Relaxed surfaces of NaAlC (P4/nmm)

Miller indices refer to the conventional cell with roughly a = 3.5 Å, c = 6.0 Å. A slab's termination, or an adsorbate's site, needn't be the most stable one. Unless it was free, the lattice is the bulk crystal's, which may come from another functional.

A (001) slab (6 Al, 6 C and 6 Na atoms), relaxed in r2SCAN:
18
Lattice="3.674 0 0 0 3.674 0 0 0 31.1752" pbc="T T F"
Na 2.756 2.756 7.392
C 0.919 0.919 8.776
Al 2.756 0.919 9.706
Al 0.919 2.756 9.706
C 2.756 2.756 10.653
Na 0.919 0.919 12.014
Na 2.756 2.756 13.286
C 0.919 0.919 14.646
Al 2.756 0.919 15.588
Al 0.919 2.756 15.588
C 2.756 2.756 16.529
Na 0.919 0.919 17.889
Na 2.756 2.756 19.161
C 0.919 0.919 20.522
Al 2.756 0.919 21.469
Al 0.919 2.756 21.469
C 2.756 2.756 22.4
Na 0.919 0.919 23.783
